Relaxed structures from a DFT study of gaseous Mg(OMe)2; name: dimethoxomagnesium

They can include metastable forms and fragments. An ion may have rearranged or come apart. Learned potentials proposed many of the starting structures.

The neutral form of Mg(OMe)2 (2 C, 6 H, 1 Mg and 2 O atoms, singlet), relaxed in ωB97X-D3(BJ):
11
pbc="F F F"
Mg 0 0 0.001
C 2.361 -1.821 -1.005
O 1.326 -1.013 -0.561
H 2.234 -2.091 -2.063
H 3.333 -1.318 -0.908
H 2.415 -2.757 -0.431
C -2.361 1.821 1.005
O -1.325 1.013 0.563
H -2.096 2.886 0.942
H -3.27 1.672 0.406
H -2.618 1.607 2.052

The cation of Mg(OMe)2 (2 C, 6 H, 1 Mg and 2 O atoms, charge +1, doublet), relaxed in ωB97X-D3(BJ):
11
pbc="F F F"
Mg 0.181 -0.013 0.219
C 2.326 -1.808 -1.166
O 1.35 -1.006 -0.553
H 1.977 -2.153 -2.144
H 3.251 -1.242 -1.308
H 2.546 -2.682 -0.547
C -2.374 1.785 1.044
O -1.197 1.122 1.04
H -2.167 2.836 1.35
H -2.951 1.711 0.123
H -2.942 1.452 1.943

The anion of Mg(OMe)2 (2 C, 6 H, 1 Mg and 2 O atoms, charge -1, doublet), relaxed in ωB97X-D3(BJ):
11
pbc="F F F"
Mg 0.309 0.716 1.253
C 2.005 -1.548 0.1
O 0.949 -0.672 0.175
H 2.735 -1.434 0.925
H 1.676 -2.605 0.125
H 2.581 -1.429 -0.839
C -2.06 1.387 -0.367
O -1.266 1.6 0.742
H -2.132 2.288 -1.007
H -1.697 0.57 -1.018
H -3.1 1.126 -0.089
